Relaxed point defects in In3GeCaN5 (C2221)

Each is one defect in a periodic cell, named by the atoms that it adds and removes. Nearby atoms may have rearranged, and its site needn't be the most stable one. Unless it was free, the lattice is the bulk crystal's, which may come from another functional.

One N vacancy (Ca8Ge8In24N39, charge +3), relaxed in r2SCAN:
79
Lattice="10.2881 0 0 5.1441 0 10.2671 -2.572 -11.2014 0" pbc="T T T"
N 3.808 -11.181 0.006
N 1.23 -0.004 0.009
N 1.134 -8.902 0.143
N 6.243 -8.833 0.159
N 4.085 -6.745 0.166
N -1.001 -6.686 0.288
In 2.792 -5.355 1.044
Ge -0.208 -8.119 1.062
In 2.6 -10.018 1.338
In 7.643 -10.043 1.265
Ge 5.135 -7.82 1.301
In 7.685 -5.608 1.304
Ca -0.026 -3.433 1.261
Ca 5.215 -3.438 1.32
In 2.571 -1.174 1.288
In 7.719 -1.138 1.286
N 9.198 -8.887 2.438
N 6.237 -6.755 2.375
N 3.967 -8.76 2.452
N 6.463 -11.187 2.607
N 3.917 -0.038 2.567
N 8.769 -4.437 2.735
N 1.448 -2.386 2.71
N 6.617 -2.321 2.738
N 3.622 -4.573 2.786
Ca 2.555 -7.485 3.825
Ge 2.546 -3.408 3.828
In 0.06 -10.092 3.884
In 5.088 -10.018 3.869
Ca 7.697 -7.803 3.871
In 5.185 -5.637 3.885
Ge 7.694 -3.345 3.866
In 5.129 -1.236 3.882
In 10.293 -1.219 3.856
In 10.051 -5.395 4.068
N 1.494 -4.577 4.881
N 6.629 -4.455 4.933
N 3.654 -2.417 4.97
N 8.866 -2.404 4.99
N 6.359 -0.01 5.146
N 11.536 -0.007 5.127
N 1.148 -8.751 5.203
N 6.238 -8.874 5.306
N 4.066 -6.763 5.349
N 9.147 -6.754 5.363
In 7.731 -9.993 6.409
In 2.573 -9.93 6.385
Ge 5.151 -7.844 6.435
Ge 10.303 -7.82 6.402
In 2.606 -5.614 6.449
Ca 5.138 -3.45 6.429
In 7.731 -1.161 6.388
In 12.87 -1.159 6.422
In 7.682 -5.574 6.452
Ca 10.328 -3.439 6.481
N 9.207 -8.857 7.515
N 6.246 -6.764 7.507
N 11.379 -6.731 7.476
N 4.022 -8.826 7.582
N 1.357 -11.175 7.665
N 9.093 -0.038 7.693
N 6.612 -2.326 7.844
N 3.669 -4.483 7.929
N 8.803 -4.456 7.91
N 11.778 -2.353 7.875
In 5.118 -10.14 8.903
In 5.168 -5.622 8.95
In 10.317 -5.585 8.948
In 10.297 -10.051 8.964
Ca 7.745 -7.792 8.962
Ca 12.841 -7.698 8.996
Ge 12.88 -3.377 9.001
Ge 7.724 -3.335 8.951
In 5.132 -1.204 8.957
In 10.308 -1.234 9.012
N 6.589 -4.429 10.024
N 11.792 -4.481 10.069
N 8.84 -2.404 10.147
N 13.971 -2.324 10.111

One N vacancy (Ca8Ge8In24N39, charge +1), relaxed in r2SCAN:
79
Lattice="10.2881 0 0 5.1441 0 10.2671 -2.572 -11.2014 0" pbc="T T T"
N 1.087 -8.873 0.128
N 6.269 -8.855 0.146
N -1.09 -6.727 0.197
N 4.074 -6.731 0.212
In 7.731 -10.065 1.21
In 2.581 -9.974 1.277
Ge -0.023 -7.829 1.262
Ge 5.158 -7.82 1.288
In 2.569 -5.61 1.288
In 7.714 -5.589 1.283
Ca -0.009 -3.488 1.283
Ca 5.153 -3.497 1.282
In 7.71 -1.164 1.284
In 2.614 -1.2 1.354
N 1.072 -6.769 2.346
N 9.158 -8.909 2.35
N 4.035 -8.842 2.411
N 6.239 -6.734 2.364
N 1.352 -11.193 2.57
N 9.071 -0.011 2.555
N 1.449 -2.367 2.723
N 6.601 -2.366 2.713
N 3.654 -4.477 2.772
N 8.795 -4.469 2.78
In -0.008 -10.044 3.846
In 5.142 -10.049 3.841
Ca 7.721 -7.764 3.825
Ca 2.573 -7.723 3.849
In 10.278 -5.623 3.842
In 5.151 -5.603 3.856
Ge 2.572 -3.401 3.856
Ge 7.711 -3.384 3.856
In 5.149 -1.24 3.858
In 10.278 -1.229 3.861
N 1.475 -4.481 4.913
N 6.614 -4.446 4.942
N 3.676 -2.364 4.982
N 8.818 -2.359 4.994
N 3.792 -11.2 5.132
N 11.516 0 5.132
N 1.094 -8.834 5.272
N 6.249 -8.845 5.277
N 4.057 -6.728 5.338
N 9.181 -6.737 5.33
In 2.556 -9.965 6.401
In 7.727 -9.956 6.404
Ge 5.148 -7.806 6.402
Ge 10.278 -7.804 6.411
In 2.577 -5.582 6.411
In 7.709 -5.586 6.413
Ca 10.286 -3.487 6.418
Ca 5.151 -3.428 6.445
In 12.861 -1.153 6.418
In 7.71 -1.15 6.419
N 4.015 -8.829 7.537
N 6.236 -6.746 7.494
N 11.362 -6.708 7.477
N 9.177 -8.831 7.552
N 1.355 -11.188 7.709
N 6.497 -11.2 7.692
N 11.752 -2.356 7.848
N 3.666 -4.462 7.902
N 8.784 -4.44 7.918
N 6.587 -2.288 7.917
In 5.184 -9.992 8.906
In 10.281 -10.037 8.981
Ca 7.733 -7.709 8.988
Ca 12.842 -7.705 8.978
In 5.145 -5.61 8.974
In 10.284 -5.591 8.979
Ge 7.694 -3.373 9.003
Ge 12.875 -3.373 8.976
In 10.293 -1.226 8.984
In 5.164 -1.126 9.058
N 6.629 -4.481 10.066
N 11.787 -4.458 10.052
N 8.805 -2.329 10.138
N 13.989 -2.338 10.115
N 11.514 -0.001 10.263

One N vacancy (Ca8Ge8In24N39, charge -1), relaxed in r2SCAN:
79
Lattice="10.2881 0 0 5.1441 0 10.2671 -2.572 -11.2014 0" pbc="T T T"
N 1.173 -8.753 0.131
N 6.209 -8.749 0.123
N -1.095 -6.73 0.196
N 4.063 -6.643 0.236
In 7.635 -10.14 1.075
In 2.715 -1.052 1.15
In 2.605 -9.932 1.272
Ge -0.022 -7.839 1.255
Ge 5.143 -7.751 1.294
In 2.523 -5.6 1.305
In 7.742 -5.585 1.286
Ca 5.167 -3.64 1.321
Ca 0.022 -3.437 1.281
In 7.694 -1.177 1.284
N 9.131 -8.973 2.268
N 4.046 -8.79 2.427
N 1.028 -6.755 2.378
N 6.239 -6.681 2.388
N 1.431 -11.163 2.588
N 6.452 -11.193 2.573
N 1.524 -2.275 2.646
N 6.575 -2.385 2.707
N 3.62 -4.529 2.826
N 8.801 -4.43 2.777
In 0.002 -10.064 3.794
Ca 7.71 -7.853 3.773
Ge 2.564 -3.353 3.824
In 10.288 -1.212 3.818
In 5.12 -10.048 3.859
Ca 2.548 -7.724 3.852
In 5.132 -5.629 3.926
In 10.256 -5.597 3.852
Ge 7.696 -3.369 3.859
In 5.154 -1.232 3.858
N 1.447 -4.42 4.906
N 6.589 -4.416 4.962
N 3.679 -2.363 4.981
N 8.808 -2.338 4.98
N 8.951 -11.193 5.098
N 6.365 -0.009 5.161
N 1.093 -8.854 5.268
N 6.246 -8.847 5.29
N 9.153 -6.777 5.285
N 4.03 -6.795 5.385
In 2.567 -9.973 6.437
In 7.737 -9.974 6.403
Ge 10.273 -7.813 6.387
In 2.567 -5.555 6.384
In 7.684 -5.62 6.377
Ca 10.255 -3.447 6.419
In 12.843 -1.149 6.405
Ge 5.137 -7.873 6.466
Ca 5.164 -3.344 6.492
In 7.724 -1.128 6.458
N 11.355 -6.702 7.446
N 9.167 -8.81 7.539
N 6.225 -6.753 7.492
N 4.078 -8.939 7.634
N 1.305 -11.189 7.686
N 9.154 -0.047 7.674
N 11.767 -2.39 7.836
N 3.681 -4.474 7.876
N 8.745 -4.475 7.871
N 6.581 -2.228 7.997
In 10.274 -10.011 8.98
Ca 7.753 -7.655 8.979
Ca 12.861 -7.714 8.962
In 5.143 -5.619 8.973
In 10.274 -5.578 8.953
Ge 7.706 -3.387 9.006
Ge 12.883 -3.404 8.968
In 10.32 -1.276 9.01
In 5.264 -10.195 9.107
In 5.099 -1.018 9.17
N 11.805 -4.511 10.026
N 6.609 -4.485 10.06
N 8.926 -2.511 10.138
N 13.954 -2.392 10.13
N 8.951 -11.193 10.264

One N vacancy (Ca8Ge8In24N39, charge +2, atomic moments summing to 0.6 μB), relaxed in r2SCAN:
79
Lattice="10.2881 0 0 5.1441 0 10.2671 -2.572 -11.2014 0" pbc="T T T"
N 1.227 0.001 0.011
N 1.126 -8.866 0.156
N 6.246 -8.826 0.156
N 4.064 -6.733 0.2
N -1.028 -6.678 0.26
Ge -0.109 -7.97 1.17
In 2.641 -5.499 1.178
In 2.594 -10.003 1.32
In 7.672 -10.01 1.271
Ge 5.136 -7.816 1.301
In 7.688 -5.586 1.299
Ca 5.162 -3.482 1.296
Ca -0.023 -3.43 1.262
In 2.575 -1.167 1.288
In 7.708 -1.148 1.281
N 9.199 -8.864 2.436
N 3.988 -8.786 2.448
N 6.239 -6.747 2.371
N 6.472 -11.191 2.588
N 3.922 -0.025 2.568
N 8.786 -4.448 2.746
N 1.455 -2.376 2.714
N 6.61 -2.358 2.72
N 3.632 -4.547 2.787
Ca 2.564 -7.553 3.83
Ge 2.556 -3.402 3.837
In 0.047 -10.077 3.875
In 5.106 -10.033 3.866
Ca 7.702 -7.777 3.872
In 5.175 -5.627 3.877
In 10.179 -5.527 3.912
Ge 7.711 -3.364 3.864
In 5.14 -1.242 3.866
In 10.292 -1.219 3.856
N 1.495 -4.554 4.888
N 6.631 -4.459 4.931
N 3.665 -2.4 4.975
N 8.85 -2.378 4.991
N 8.958 -11.2 5.127
N 6.362 -0.014 5.145
N 1.147 -8.773 5.223
N 6.241 -8.864 5.3
N 4.064 -6.756 5.347
N 9.184 -6.734 5.341
In 7.726 -9.983 6.413
In 2.575 -9.943 6.396
Ge 5.149 -7.835 6.431
Ge 10.303 -7.812 6.401
In 2.594 -5.612 6.439
In 7.702 -5.581 6.429
Ca 5.145 -3.455 6.426
Ca 10.303 -3.495 6.433
In 7.727 -1.161 6.411
In 12.861 -1.162 6.418
N 9.2 -8.843 7.521
N 6.246 -6.752 7.498
N 11.377 -6.731 7.487
N 4.023 -8.824 7.578
N 1.352 -11.184 7.673
N 9.08 -0.01 7.702
N 11.753 -2.37 7.848
N 3.663 -4.478 7.915
N 8.797 -4.468 7.913
N 6.613 -2.346 7.859
In 5.123 -10.097 8.942
In 10.298 -10.043 8.967
Ca 7.741 -7.766 8.968
Ca 12.852 -7.692 9.001
In 5.166 -5.605 8.95
In 10.293 -5.597 8.967
Ge 7.728 -3.36 8.978
Ge 12.864 -3.381 8.985
In 5.136 -1.21 8.965
In 10.301 -1.233 8.993
N 6.603 -4.448 10.047
N 11.782 -4.482 10.057
N 8.839 -2.375 10.134
N 13.96 -2.334 10.102
N 8.948 -11.183 10.263

One Ca vacancy (Ca7Ge8In24N40, charge -2), relaxed in r2SCAN:
79
Lattice="10.2881 0 0 5.1441 0 10.2671 -2.572 -11.2014 0" pbc="T T T"
N 1.245 -0.02 0.008
N 1.105 -8.822 0.141
N 6.257 -8.856 0.153
N 4.056 -6.76 0.205
N -1.118 -6.688 0.232
In 2.561 -9.978 1.276
In 7.73 -9.996 1.281
Ge -0.003 -7.774 1.273
Ge 5.147 -7.822 1.286
In 2.668 -5.48 1.253
In 7.62 -5.482 1.303
Ca -0.004 -3.513 1.278
In 2.631 -1.25 1.285
In 7.658 -1.241 1.273
N 1.111 -6.686 2.315
N 4.027 -8.85 2.414
N 9.185 -8.823 2.409
N 6.245 -6.764 2.365
N 9.057 -0.019 2.549
N 3.919 -0.012 2.56
N 1.44 -2.379 2.719
N 6.654 -2.37 2.747
N 3.623 -4.474 2.813
N 8.811 -4.47 2.793
In 5.125 -10.086 3.832
In 0.022 -10.031 3.828
Ca 2.601 -7.656 3.817
Ca 7.701 -7.747 3.848
In 10.287 -5.626 3.84
In 5.169 -5.51 3.753
In 5.139 -1.324 3.768
In 10.29 -1.224 3.844
Ge 2.555 -3.404 3.856
Ge 7.736 -3.368 3.864
N 1.458 -4.479 4.944
N 6.653 -4.472 4.928
N 3.66 -2.358 4.981
N 8.862 -2.359 5.016
N 8.953 -11.176 5.116
N 6.346 -0.032 5.116
N 6.236 -8.872 5.282
N 1.132 -8.805 5.266
N 9.192 -6.758 5.333
N 4.093 -6.693 5.321
In 2.577 -9.974 6.396
In 7.713 -9.986 6.429
Ge 5.134 -7.813 6.4
Ge 10.298 -7.802 6.426
In 2.572 -5.604 6.414
In 7.712 -5.606 6.408
Ca 5.14 -3.483 6.384
Ca 10.292 -3.494 6.446
In 7.717 -1.152 6.417
In 12.858 -1.147 6.409
N 9.186 -8.845 7.549
N 6.236 -6.759 7.488
N 11.344 -6.693 7.51
N 4.016 -8.824 7.555
N 1.348 -11.191 7.694
N 9.077 -0.017 7.72
N 6.579 -2.365 7.816
N 11.765 -2.351 7.844
N 3.679 -4.466 7.878
N 8.778 -4.488 7.898
In 5.146 -10.054 8.99
In 10.285 -10.06 8.993
Ca 7.726 -7.715 8.988
Ca 12.831 -7.685 9.008
In 5.128 -5.626 8.975
Ge 7.698 -3.381 8.964
Ge 12.872 -3.393 8.974
In 5.152 -1.224 8.982
In 10.269 -5.51 9.079
In 10.283 -1.319 9.06
N 6.611 -4.481 10.026
N 11.805 -4.46 10.021
N 8.784 -2.387 10.082
N 13.992 -2.367 10.103
N 11.508 -0.009 10.262

One Ca vacancy (Ca7Ge8In24N40, charge -1, atomic moments summing to 0.7 μB), loosely relaxed in r2SCAN:
79
Lattice="10.2881 0 0 5.1441 0 10.2671 -2.572 -11.2014 0" pbc="T T T"
N 1.243 -0.012 0.004
N 1.105 -8.824 0.139
N 6.257 -8.856 0.151
N 4.059 -6.761 0.204
N -1.118 -6.694 0.23
In 2.644 -5.515 1.24
In 2.563 -9.976 1.273
In 7.726 -9.988 1.28
Ge -0.003 -7.783 1.27
Ge 5.147 -7.83 1.285
In 7.63 -5.501 1.298
Ca -0.007 -3.506 1.272
In 2.619 -1.215 1.287
In 7.661 -1.225 1.259
N 1.113 -6.7 2.322
N 4.029 -8.854 2.413
N 9.187 -8.825 2.411
N 6.243 -6.767 2.364
N 9.051 -0.023 2.545
N 3.915 0.001 2.563
N 1.442 -2.366 2.712
N 3.604 -4.496 2.827
N 8.809 -4.473 2.787
N 6.66 -2.346 2.767
In 5.128 -10.08 3.834
In 0.017 -10.028 3.838
Ca 2.594 -7.688 3.826
In 10.285 -5.634 3.829
In 5.181 -5.54 3.774
In 5.135 -1.284 3.788
In 10.286 -1.217 3.845
Ca 7.707 -7.751 3.851
Ge 2.55 -3.364 3.859
Ge 7.743 -3.385 3.871
N 1.486 -4.497 4.913
N 6.646 -4.471 4.928
N 3.667 -2.35 4.981
N 8.861 -2.365 5.009
N 8.948 -11.18 5.119
N 6.357 -0.028 5.124
N 6.241 -8.873 5.282
N 1.126 -8.809 5.274
N 4.087 -6.698 5.319
N 9.197 -6.743 5.332
In 2.575 -9.974 6.399
In 7.714 -9.985 6.431
Ge 5.14 -7.816 6.398
Ge 10.294 -7.799 6.426
In 2.578 -5.608 6.419
In 7.714 -5.604 6.413
Ca 5.139 -3.482 6.392
Ca 10.303 -3.511 6.435
In 7.721 -1.158 6.42
In 12.855 -1.139 6.414
N 4.018 -8.823 7.548
N 9.184 -8.842 7.546
N 6.233 -6.751 7.485
N 11.347 -6.69 7.506
N 1.348 -11.191 7.695
N 9.075 -0.021 7.72
N 6.584 -2.364 7.825
N 11.762 -2.358 7.838
N 3.675 -4.472 7.886
N 8.786 -4.479 7.9
In 10.284 -10.053 8.989
In 5.147 -10.047 8.984
Ca 7.724 -7.72 8.983
Ca 12.833 -7.694 9.002
In 5.128 -5.632 8.98
Ge 7.693 -3.392 8.963
Ge 12.872 -3.388 8.971
In 10.292 -1.31 9.046
In 5.15 -1.221 8.982
In 10.272 -5.521 9.07
N 6.614 -4.485 10.03
N 11.803 -4.457 10.027
N 8.774 -2.37 10.083
N 13.985 -2.363 10.1
N 11.507 -0.005 10.257

One Ge vacancy (Ca8Ge7In24N40, charge -4), relaxed in r2SCAN:
79
Lattice="10.2881 0 0 5.1441 0 10.2671 -2.572 -11.2014 0" pbc="T T T"
N 3.896 -6.679 0.025
N 1.281 -0.107 0.04
N 1.07 -8.871 0.17
N -1.052 -6.667 0.215
In 7.718 -9.958 1.228
In 2.598 -5.639 1.215
Ge -0.006 -7.8 1.278
In 7.712 -5.604 1.344
Ca 5.176 -3.607 1.311
Ca -0.028 -3.445 1.254
In 2.593 -1.251 1.286
In 7.694 -1.079 1.284
In 2.567 -9.943 1.351
N 1.05 -6.685 2.337
N 9.203 -8.861 2.396
N 6.415 -6.63 2.538
N 3.867 -0.094 2.548
N 6.496 -11.171 2.579
N 1.439 -2.414 2.715
N 6.602 -2.335 2.706
N 3.656 -9.066 2.822
N 3.641 -4.535 2.794
N 8.839 -4.339 2.786
In 0.068 -10.025 3.81
Ca 7.669 -7.884 3.835
In 10.223 -5.604 3.817
Ge 2.557 -3.442 3.827
In 10.302 -1.21 3.814
In 5.063 -10.067 3.885
Ca 2.577 -7.534 3.884
In 5.231 -5.611 3.859
Ge 7.727 -3.318 3.872
In 5.132 -1.219 3.852
N 1.475 -4.523 4.907
N 6.631 -4.323 5.001
N 3.649 -2.404 4.954
N 8.87 -2.31 4.999
N 8.953 -11.183 5.093
N 6.353 -0.112 5.235
N 6.215 -8.904 5.341
N 1.124 -8.8 5.268
N 9.143 -6.746 5.303
N 4.127 -6.655 5.416
In 2.568 -9.968 6.409
In 7.719 -9.999 6.418
Ge 10.276 -7.794 6.384
In 7.701 -5.567 6.41
In 2.593 -5.55 6.428
Ca 10.304 -3.499 6.395
Ca 5.137 -3.371 6.44
In 12.835 -1.184 6.363
Ge 5.157 -7.818 6.451
In 7.741 -1.177 6.466
N 11.323 -6.645 7.424
N 9.211 -8.88 7.487
N 6.283 -6.759 7.526
N 4.019 -8.823 7.567
N 3.909 -0.093 7.588
N 6.5 -11.197 7.745
N 8.791 -4.375 7.837
N 11.738 -2.374 7.831
N 3.69 -4.441 7.916
N 6.61 -2.325 7.894
In 10.347 -10.052 8.945
In 5.082 -10.052 9.023
Ca 7.748 -7.889 8.997
Ca 12.85 -7.564 8.962
In 5.202 -5.593 8.989
In 10.207 -5.621 8.996
Ge 7.723 -3.372 8.984
Ge 12.857 -3.38 8.989
In 5.123 -1.179 8.989
In 10.3 -1.236 9.016
N 11.77 -9.09 10.02
N 11.801 -4.505 10.022
N 6.597 -4.378 10.062
N 8.892 -2.433 10.137
N 13.931 -2.31 10.111
N 8.922 -11.154 10.247

One Ge vacancy (Ca8Ge7In24N40, charge -3, atomic moments summing to 0.7 μB), relaxed in r2SCAN:
79
Lattice="10.2881 0 0 5.1441 0 10.2671 -2.572 -11.2014 0" pbc="T T T"
N 1.314 -0.085 0.025
N 1.106 -8.837 0.162
N -1.058 -6.676 0.205
N 4.054 -6.543 0.185
In 7.722 -9.981 1.217
Ge -0.002 -7.797 1.276
In 2.582 -5.581 1.296
In 7.717 -5.565 1.272
Ca 5.179 -3.638 1.309
Ca -0.025 -3.484 1.261
In 2.59 -1.261 1.281
In 7.699 -1.101 1.286
In 2.568 -9.968 1.353
N 1.055 -6.689 2.35
N 9.179 -8.834 2.396
N 6.251 -6.507 2.39
N 3.846 -0.086 2.55
N 6.495 -11.184 2.571
N 1.411 -2.405 2.715
N 6.595 -2.361 2.706
N 3.692 -9.057 2.784
N 3.615 -4.47 2.819
N 8.814 -4.411 2.787
Ca 7.587 -7.79 3.737
In 0.026 -10.026 3.817
In 10.231 -5.623 3.847
In 5.126 -1.219 3.841
In 10.28 -1.208 3.83
In 5.067 -10.082 3.874
Ca 2.559 -7.601 3.903
In 5.149 -5.563 3.874
Ge 2.524 -3.399 3.857
Ge 7.713 -3.355 3.864
N 1.455 -4.505 4.928
N 6.627 -4.392 4.988
N 3.641 -2.381 4.965
N 8.848 -2.346 4.99
N 8.931 -11.175 5.107
N 6.359 -0.124 5.226
N 6.233 -8.871 5.294
N 1.102 -8.833 5.29
N 9.121 -6.798 5.281
N 4.115 -6.672 5.411
In 2.571 -9.993 6.407
In 7.715 -9.959 6.422
Ge 5.165 -7.83 6.442
Ge 10.261 -7.812 6.394
In 7.7 -5.616 6.407
In 2.59 -5.55 6.426
Ca 10.287 -3.481 6.411
Ca 5.15 -3.358 6.426
In 12.831 -1.158 6.368
In 7.745 -1.183 6.464
N 11.33 -6.664 7.425
N 4.036 -8.85 7.546
N 9.189 -8.852 7.543
N 6.298 -6.804 7.543
N 3.918 -0.096 7.607
N 9.083 -0.001 7.725
N 11.747 -2.362 7.824
N 8.795 -4.457 7.857
N 3.706 -4.432 7.893
N 6.632 -2.36 7.895
Ca 12.866 -7.624 8.941
In 10.342 -10.073 8.963
In 5.133 -10.041 9.01
In 5.188 -5.611 8.961
In 10.297 -5.573 8.983
Ge 7.735 -3.41 8.988
Ge 12.894 -3.342 8.963
In 5.16 -1.18 8.988
In 10.295 -1.245 9.011
Ca 7.83 -7.771 9.09
N 11.833 -4.448 10
N 11.729 -9.071 10.061
N 6.614 -4.445 10.058
N 8.893 -2.46 10.136
N 13.972 -2.313 10.114
N 8.918 -11.187 10.257

One In vacancy (Ca8Ge8In23N40, charge -3), loosely relaxed in r2SCAN:
79
Lattice="10.2881 0 0 5.1441 0 10.2671 -2.572 -11.2014 0" pbc="T T T"
N 3.965 -6.716 0.126
N 1.239 -0.037 0.062
N 1.131 -8.875 0.185
N 6.256 -8.748 0.193
N -0.822 -6.497 0.26
Ca 9.863 -4.129 1.176
In 2.558 -10.048 1.274
In 7.728 -9.926 1.283
Ge 0.078 -7.722 1.263
Ge 5.057 -7.738 1.298
In 2.577 -5.485 1.276
In 2.57 -1.345 1.28
In 7.721 -1.218 1.28
Ca 5.59 -4.112 1.396
N 5.961 -6.513 2.296
N 3.992 -8.884 2.378
N 9.184 -8.741 2.373
N 1.176 -6.697 2.424
N 6.484 -11.198 2.523
N 3.86 -0.045 2.539
N 1.35 -2.51 2.655
N 6.64 -2.429 2.724
N 3.665 -4.413 2.801
N 8.742 -4.675 3.056
Ca 7.84 -7.082 3.399
In -0.065 -10.025 3.79
In 5.182 -10.004 3.812
Ge 2.554 -3.36 3.847
In 10.251 -1.291 3.763
In 5.158 -1.238 3.778
Ca 2.575 -7.831 3.859
Ge 7.726 -3.441 3.928
In 5.018 -5.641 3.966
In 10.413 -5.571 3.97
N 3.656 -2.279 4.941
N 6.525 -4.454 4.999
N 1.559 -4.423 5.034
N 8.788 -2.299 5.019
N 3.78 -11.155 5.112
N 11.468 -0.016 5.062
N 6.279 -8.766 5.197
N 1.092 -8.926 5.274
N 9.228 -6.799 5.328
N 3.986 -6.825 5.394
In 7.705 -9.928 6.324
In 7.718 -5.645 6.343
Ge 5.144 -7.869 6.423
Ge 10.291 -7.88 6.406
Ca 10.291 -3.391 6.411
Ca 5.146 -3.28 6.42
In 7.727 -1.054 6.435
In 12.856 -1.073 6.388
In 2.586 -9.931 6.495
In 2.576 -5.645 6.487
N 6.311 -6.821 7.44
N 9.201 -8.922 7.535
N 11.36 -6.812 7.491
N 4.008 -8.778 7.639
N 6.523 -11.136 7.735
N 3.958 -0.031 7.738
N 3.762 -4.449 7.831
N 8.738 -4.42 7.791
N 11.785 -2.302 7.806
N 6.647 -2.267 7.887
In 10.159 -5.59 8.848
In 5.275 -5.634 8.863
Ge 12.839 -3.449 8.904
In 5.093 -10.023 9.036
In 10.373 -10.005 9.013
Ca 7.708 -7.859 8.966
Ge 7.75 -3.349 8.977
In 10.32 -1.24 9.018
In 5.137 -1.285 9.095
Ca 12.736 -7.083 9.431
N 11.821 -4.687 9.766
N 6.638 -4.402 10.02
N 13.93 -2.464 10.123
N 8.95 -2.472 10.15
N 11.573 -0.002 10.259

One In vacancy (Ca8Ge8In23N40, charge -2, atomic moments summing to 0.7 μB), loosely relaxed in r2SCAN:
79
Lattice="10.2881 0 0 5.1441 0 10.2671 -2.572 -11.2014 0" pbc="T T T"
N 3.985 -6.713 0.142
N 1.245 -0.038 0.059
N 1.123 -8.876 0.185
N 6.278 -8.743 0.177
N -0.806 -6.478 0.288
Ca 9.889 -4.066 1.197
In 2.56 -10.047 1.277
In 7.728 -9.943 1.281
Ge 0.068 -7.759 1.279
Ge 5.078 -7.758 1.281
In 2.583 -5.49 1.272
In 2.572 -1.34 1.279
In 7.718 -1.213 1.28
Ca 5.569 -4.069 1.37
N 5.956 -6.485 2.28
N 4.008 -8.876 2.375
N 9.164 -8.741 2.386
N 1.15 -6.684 2.399
N 6.48 -11.198 2.526
N 3.86 -0.041 2.539
N 1.343 -2.514 2.647
N 6.631 -2.424 2.722
N 3.659 -4.419 2.794
N 8.725 -4.682 3.047
Ca 7.793 -7.138 3.474
In -0.065 -10.035 3.796
In 5.181 -10.008 3.82
Ca 2.571 -7.817 3.844
Ge 2.544 -3.362 3.842
In 10.25 -1.288 3.767
In 5.154 -1.232 3.782
Ge 7.711 -3.438 3.924
In 5.012 -5.619 3.97
In 10.391 -5.579 3.963
N 3.647 -2.286 4.936
N 6.525 -4.46 5.002
N 1.543 -4.435 5.019
N 8.786 -2.314 5.012
N 3.783 -11.157 5.118
N 11.467 -0.019 5.065
N 6.285 -8.754 5.196
N 1.095 -8.919 5.267
N 9.227 -6.797 5.338
N 3.986 -6.823 5.383
In 7.702 -9.932 6.329
Ge 5.144 -7.861 6.424
Ge 10.291 -7.891 6.407
In 7.717 -5.636 6.361
Ca 10.292 -3.388 6.413
Ca 5.143 -3.273 6.418
In 7.728 -1.067 6.434
In 12.852 -1.078 6.391
In 2.59 -9.926 6.493
In 2.575 -5.641 6.472
N 6.307 -6.817 7.45
N 9.2 -8.921 7.54
N 11.358 -6.81 7.485
N 4.004 -8.759 7.648
N 6.52 -11.142 7.731
N 3.961 -0.031 7.729
N 3.761 -4.456 7.827
N 8.75 -4.428 7.804
N 11.787 -2.31 7.812
N 6.651 -2.279 7.891
In 5.281 -5.61 8.859
In 10.178 -5.592 8.859
Ge 12.846 -3.45 8.908
In 5.095 -10.032 9.026
In 10.374 -10.015 9.008
Ca 7.712 -7.852 8.974
Ge 7.759 -3.35 8.981
In 10.32 -1.239 9.016
In 5.139 -1.28 9.089
Ca 12.782 -7.117 9.368
N 11.844 -4.704 9.772
N 6.642 -4.407 10.03
N 13.934 -2.455 10.121
N 8.958 -2.48 10.16
N 8.997 -11.199 10.26

One interstitial N atom (Ca8Ge8In24N41, charge +1, atomic moments summing to 1.4 μB), loosely relaxed in r2SCAN:
81
Lattice="10.2881 0 0 5.1441 0 10.2671 -2.572 -11.2014 0" pbc="T T T"
N -1.317 -11.19 0.023
N 3.918 -11.076 0.039
N 1.147 -8.831 0.161
N 6.3 -8.761 0.167
N -1.103 -6.79 0.217
N 4.068 -6.698 0.237
N 4.041 -1.86 0.239
In 2.627 -9.907 1.312
In 7.712 -9.938 1.282
Ge 0.017 -7.83 1.294
Ge 5.17 -7.764 1.305
In 2.57 -5.588 1.303
In 7.775 -5.592 1.289
Ca 0.034 -3.447 1.284
In 7.749 -1.132 1.304
Ca 5.294 -3.616 1.439
In 2.51 -0.865 1.541
N 9.204 -8.865 2.421
N 4.083 -8.789 2.447
N 1.088 -6.733 2.366
N 6.242 -6.653 2.363
N 6.521 -11.177 2.584
N 1.411 -11.038 2.697
N 1.477 -2.309 2.731
N 3.635 -4.472 2.805
N 8.83 -4.429 2.775
N 6.647 -2.308 2.751
Ca 7.695 -7.773 3.803
In 10.292 -5.6 3.847
In 5.149 -10.045 3.861
Ca 2.568 -7.736 3.862
In 5.123 -5.627 3.886
Ge 2.573 -3.358 3.862
Ge 7.74 -3.363 3.867
In 5.167 -1.194 3.87
In 10.291 -1.2 3.896
In 0.009 -9.944 3.955
N 1.463 -4.426 4.926
N 6.619 -4.449 4.908
N 8.852 -2.36 5.018
N 3.69 -2.333 4.981
N 3.83 -11.2 5.173
N 8.952 -11.167 5.171
N 6.249 -8.836 5.288
N 9.196 -6.796 5.272
N 1.147 -8.801 5.356
N 4.036 -6.738 5.357
In 7.673 -5.701 6.304
In 2.594 -9.974 6.442
In 7.726 -9.915 6.43
Ge 5.12 -7.838 6.419
Ge 10.291 -7.776 6.432
In 2.559 -5.56 6.395
Ca 5.137 -3.46 6.399
In 7.753 -1.144 6.434
In 12.884 -1.135 6.421
Ca 10.269 -3.507 6.462
N 6.209 -6.758 7.471
N 11.35 -6.655 7.481
N 4.036 -8.847 7.579
N 9.184 -8.791 7.577
N 1.365 -11.191 7.729
N 6.517 -11.187 7.732
N 8.729 -4.635 7.82
N 3.661 -4.458 7.892
N 6.611 -2.351 7.859
N 11.768 -2.359 7.858
Ge 7.527 -3.649 8.792
In 10.531 -0.997 8.916
In 5.167 -10.016 9.008
In 10.358 -9.944 8.99
Ca 12.842 -7.682 8.954
Ca 7.72 -7.649 8.996
In 5.063 -5.697 8.955
In 10.281 -5.587 9.01
Ge 12.883 -3.385 8.998
In 5.154 -1.215 9.02
N 6.543 -4.587 10.027
N 8.84 -2.99 10.033
N 11.81 -4.485 10.054
N 13.982 -2.353 10.13
